Relaxed structures: Pm-3m RbGeI3(100) on Pnma SrZrO3(010)

2 cells of RbGeI3(100) on 2 of SrZrO3(010), with [001] along [100]; the film is strained by +0.0% and −0.8% in the plane and +0.3% along its normal. The learned potential PET-MAD placed the film on the substrate, for up to three pairs of terminations. DFT then relaxed up to 6 Å on each side of the interface, with the rest of the substrate held and the rest of the film rigid, and the same atoms of each slab alone.

The interface (8 Ge, 24 I, 60 O, 8 Rb, 20 Sr and 20 Zr atoms), relaxed in r2SCAN+rVV10:
140
Lattice="0 5.8258 0 -11.5639 0 0 0 0 60.48" pbc="T T F"
O -7.375 1.306 7.829
O -1.593 1.306 7.829
O -7.079 4.22 7.824
O -1.298 4.22 7.824
Zr -5.85 0.023 8.102
Zr -0.068 0.023 8.102
Zr -8.607 2.938 8.102
Zr -2.825 2.938 8.102
O -10.214 1.535 8.325
O -4.432 1.535 8.325
O -10.022 4.449 8.326
O -4.24 4.449 8.326
Sr -8.735 0.134 9.945
Sr -2.953 0.134 9.945
Sr -11.502 3.045 9.944
Sr -5.721 3.045 9.944
O -8.262 2.832 10.055
O -2.48 2.832 10.055
O -6.191 5.742 10.055
O -0.409 5.742 10.055
O -10.339 1.672 11.782
O -4.557 1.672 11.782
O -9.898 4.585 11.783
O -4.116 4.585 11.783
Zr -8.68 2.901 12.113
Zr -2.898 2.901 12.113
Zr -11.559 5.813 12.114
Zr -5.777 5.813 12.114
O -7.446 1.238 12.413
O -1.664 1.238 12.413
O -7.009 4.151 12.413
O -1.227 4.151 12.413
O -11.143 0.107 14.15
O -5.361 0.107 14.15
Sr -5.818 2.735 14.15
Sr -0.036 2.735 14.15
O -9.093 3.02 14.15
O -3.312 3.02 14.15
Sr -8.637 5.648 14.15
Sr -2.855 5.648 14.15
O -7.446 1.238 15.888
O -1.664 1.238 15.888
O -7.009 4.151 15.888
O -1.227 4.151 15.888
Zr -5.782 0 16.201
Zr 0 0 16.201
Zr -8.673 2.913 16.201
Zr -2.891 2.913 16.201
O -10.336 1.675 16.514
O -4.555 1.675 16.514
O -9.9 4.588 16.514
O -4.118 4.588 16.514
Sr -8.709 0.178 18.252
Sr -2.927 0.178 18.252
O -8.252 2.806 18.252
O -2.47 2.806 18.252
Sr -11.528 3.091 18.252
Sr -5.746 3.091 18.252
O -6.202 5.718 18.252
O -0.42 5.718 18.252
O -10.336 1.675 19.99
O -4.555 1.675 19.99
O -9.9 4.588 19.99
O -4.118 4.588 19.99
Zr -5.782 0 20.303
Zr 0 0 20.303
Zr -8.673 2.913 20.303
Zr -2.891 2.913 20.303
O -7.446 1.238 20.616
O -1.664 1.238 20.616
O -7.009 4.151 20.616
O -1.227 4.151 20.616
O -5.368 0.11 22.319
Sr -5.807 2.737 22.343
O -3.276 3.006 22.327
Sr -8.615 5.613 22.318
Sr -2.893 5.656 22.337
O -11.132 0.094 22.402
Sr -0.038 2.748 22.35
O -9.12 3.033 22.366
O -7.531 1.162 24.074
O -1.681 1.185 24.119
O -7.008 4.124 24.106
O -1.164 4.12 24.214
Zr -11.533 0.027 24.404
Zr -5.816 0.019 24.38
Zr -2.912 2.928 24.414
Zr -8.681 2.916 24.504
O -4.641 1.743 24.61
O -4.075 4.64 24.576
O -10.418 1.715 24.828
O -9.905 4.622 24.879
Sr -3.097 0.26 26.295
Sr -8.435 0.215 26.419
O -8.08 2.658 26.386
O -2.632 2.68 26.385
Sr -0.207 3.143 26.379
Sr -5.75 3.171 26.361
O -6.003 5.673 26.398
O -0.532 5.747 26.621
Ge -0.314 0.391 28.361
I -9.907 4.316 28.998
I -2.517 4.801 29.282
I -6.015 1.039 32.067
I -0.149 1.154 32.09
Rb -8.883 3.961 32.635
Rb -3.091 3.917 32.722
I -8.871 1.06 35.054
Ge -5.98 1.06 35.054
I -3.089 1.06 35.054
Ge -0.198 1.06 35.054
I -5.98 3.973 35.054
I -0.198 3.973 35.054
I -5.98 1.06 37.975
I -0.198 1.06 37.975
Rb -8.871 3.973 37.975
Rb -3.089 3.973 37.975
I -8.871 1.06 40.896
Ge -5.98 1.06 40.896
I -3.089 1.06 40.896
Ge -0.198 1.06 40.896
I -5.98 3.973 40.896
I -0.198 3.973 40.896
I -5.98 1.06 43.817
I -0.198 1.06 43.817
Rb -8.871 3.973 43.817
Rb -3.089 3.973 43.817
I -8.871 1.06 46.738
Ge -5.98 1.06 46.738
I -3.089 1.06 46.738
Ge -0.198 1.06 46.738
I -5.98 3.973 46.738
I -0.198 3.973 46.738
Rb -2.987 4.059 49.338
Rb -9.032 3.564 49.528
I -0.384 1.11 49.668
I -5.496 1.215 49.774
I -8.751 0.482 52.062
Ge -6.122 0.858 52.471
I -5.133 4.171 52.65

The strained slab of Pm-3m RbGeI3(100) alone (8 Ge, 24 I and 8 Rb atoms), relaxed in r2SCAN+rVV10:
40
Lattice="0 5.8258 0 -11.5639 0 0 0 0 38.4" pbc="T T F"
Ge -0.222 0.579 7.525
I -9.858 4.563 7.458
I -2.338 4.789 7.461
I -0.185 1.247 10.283
I -5.982 1.024 10.451
Rb -8.735 3.944 10.83
Rb -3.21 3.91 10.841
I -8.87 1.026 13.35
Ge -5.98 1.026 13.35
I -3.089 1.026 13.35
Ge -0.198 1.026 13.35
I -5.98 3.939 13.35
I -0.198 3.939 13.35
I -5.98 1.026 16.271
I -0.198 1.026 16.271
Rb -8.87 3.939 16.271
Rb -3.089 3.939 16.271
I -8.87 1.026 19.192
Ge -5.98 1.026 19.192
I -3.089 1.026 19.192
Ge -0.198 1.026 19.192
I -5.98 3.939 19.192
I -0.198 3.939 19.192
I -5.98 1.026 22.113
I -0.198 1.026 22.113
Rb -8.87 3.939 22.113
Rb -3.089 3.939 22.113
I -8.87 1.026 25.035
Ge -5.98 1.026 25.035
I -3.089 1.026 25.035
Ge -0.198 1.026 25.035
I -5.98 3.939 25.035
I -0.198 3.939 25.035
Rb -2.987 4.025 27.635
Rb -9.032 3.53 27.824
I -0.384 1.076 27.965
I -5.496 1.181 28.071
I -8.751 0.449 30.359
Ge -6.122 0.825 30.767
I -5.133 4.138 30.947

The interface (8 Ge, 24 I, 60 O, 8 Rb, 20 Sr and 20 Zr atoms), relaxed in r2SCAN+rVV10:
140
Lattice="0 5.8258 0 -11.5639 0 0 0 0 57.6" pbc="T T F"
O -8.291 2.736 6.508
O -2.51 2.736 6.508
O -6.162 5.648 6.507
O -0.38 5.648 6.507
Sr -8.557 0.238 6.652
Sr -2.775 0.238 6.652
Sr -5.893 3.154 6.656
Sr -0.111 3.154 6.656
O -10.401 1.737 8.254
O -4.619 1.737 8.254
O -9.834 4.651 8.253
O -4.052 4.651 8.253
Zr -11.55 0.02 8.508
Zr -5.768 0.02 8.508
Zr -8.685 2.931 8.508
Zr -2.903 2.931 8.508
O -7.506 1.171 8.809
O -1.724 1.171 8.809
O -6.948 4.085 8.81
O -1.166 4.085 8.81
O -11.15 0.118 10.604
O -5.368 0.118 10.604
Sr -5.803 2.729 10.619
Sr -0.021 2.729 10.619
O -9.085 3.032 10.605
O -3.304 3.032 10.605
Sr -8.65 5.641 10.618
Sr -2.868 5.641 10.618
O -7.446 1.238 12.33
O -1.664 1.238 12.33
O -7.009 4.151 12.33
O -1.227 4.151 12.33
Zr -5.782 0 12.643
Zr 0 0 12.643
Zr -8.673 2.913 12.643
Zr -2.891 2.913 12.643
O -10.336 1.675 12.956
O -4.555 1.675 12.956
O -9.9 4.588 12.956
O -4.118 4.588 12.956
Sr -8.709 0.178 14.694
Sr -2.927 0.178 14.694
O -8.252 2.806 14.694
O -2.47 2.806 14.694
Sr -11.528 3.091 14.694
Sr -5.746 3.091 14.694
O -6.202 5.718 14.694
O -0.42 5.718 14.694
O -10.336 1.675 16.431
O -4.555 1.675 16.431
O -9.9 4.588 16.431
O -4.118 4.588 16.431
Zr -5.782 0 16.744
Zr 0 0 16.744
Zr -8.673 2.913 16.744
Zr -2.891 2.913 16.744
O -7.446 1.238 17.057
O -1.664 1.238 17.057
O -7.009 4.151 17.057
O -1.227 4.151 17.057
O -11.143 0.107 18.795
O -5.361 0.107 18.795
Sr -5.818 2.735 18.795
Sr -0.036 2.735 18.795
O -9.093 3.02 18.795
O -3.312 3.02 18.795
Sr -8.637 5.648 18.795
Sr -2.855 5.648 18.795
O -7.427 1.258 20.509
O -7.024 4.167 20.519
O -1.247 4.172 20.486
O -1.646 1.253 20.566
Zr -8.685 2.9 20.825
Zr -2.891 2.913 20.84
Zr -11.557 5.803 20.849
Zr -5.776 5.82 20.819
O -9.897 4.578 21.134
O -4.138 4.584 21.128
O -10.324 1.656 21.181
O -4.537 1.664 21.16
Sr -2.918 0.117 22.932
O -8.234 2.853 22.882
O -2.501 2.972 22.897
Sr -5.731 3.063 22.92
O -0.407 5.631 22.908
O -6.197 5.747 22.884
Sr -8.72 0.116 22.951
Sr -11.542 3.043 22.985
O -10.185 1.533 24.526
O -4.429 1.542 24.525
O -10.01 4.425 24.569
O -4.208 4.489 24.563
Zr -5.858 0.015 24.84
Zr -8.581 2.947 24.835
Zr -11.53 0.087 24.892
Zr -2.981 2.896 24.878
O -1.542 1.338 24.951
O -7.362 1.306 25.095
O -7.048 4.212 25.085
O -1.154 4.077 25.3
Ge -0.423 3.194 26.778
I -3.006 2.938 27.906
I -11.125 5.678 27.882
I -5.98 2.747 30.531
I -11.534 2.738 30.598
Rb -2.887 5.705 30.986
Rb -8.75 5.666 31.097
I -8.743 2.755 33.524
Ge -5.852 2.755 33.524
I -2.961 2.755 33.524
Ge -0.071 2.755 33.524
I -5.852 5.668 33.524
I -0.071 5.668 33.524
I -5.852 2.755 36.445
I -0.071 2.755 36.445
Rb -8.743 5.668 36.445
Rb -2.961 5.668 36.445
I -8.743 2.755 39.366
Ge -5.852 2.755 39.366
I -2.961 2.755 39.366
Ge -0.071 2.755 39.366
I -5.852 5.668 39.366
I -0.071 5.668 39.366
I -5.852 2.755 42.287
I -0.071 2.755 42.287
Rb -8.743 5.668 42.287
Rb -2.961 5.668 42.287
I -8.743 2.755 45.208
Ge -5.852 2.755 45.208
I -2.961 2.755 45.208
Ge -0.071 2.755 45.208
I -5.852 5.668 45.208
I -0.071 5.668 45.208
Rb -2.86 5.754 47.808
Rb -8.905 5.259 47.998
I -0.257 2.805 48.138
I -5.369 2.91 48.245
I -8.624 2.177 50.532
Ge -5.995 2.553 50.941
I -5.006 0.041 51.12
